Relaxed crystal structures

KTmHgS3 (Cmcm), relaxed in r2SCAN+rVV10:
{"group": "Cmcm", "cell": {"a": 4.023, "b": 14.152, "c": 10.505}, "sites": [["K", "4c", 0, 0.2659, 0.25], ["Tm", "4a", 0, 0, 0], ["Hg", "4c", 0, 0.5605, 0.25], ["S", "4c", 0, 0.9393, 0.25], ["S", "8f", 0, 0.3717, 0.5365]]}

MgHg2CdS4 (I-42m), relaxed in r2SCAN+rVV10:
{"group": "I-42m", "cell": {"a": 5.839, "c": 11.551}, "sites": [["Mg", "2a", 0, 0, 0], ["Hg", "4d", 0, 0.5, 0.25], ["Cd", "2b", 0, 0, 0.5], ["S", "8i", 0.2431, 0.2431, 0.12]]}

HgCdSe2 (I-42d), relaxed in r2SCAN+rVV10:
{"group": "I-42d", "cell": {"a": 6.117, "c": 12.268}, "sites": [["Cd", "4a", 0, 0, 0], ["Hg", "4b", 0, 0, 0.5], ["Se", "8d", 0.2469, 0.25, 0.125]]}
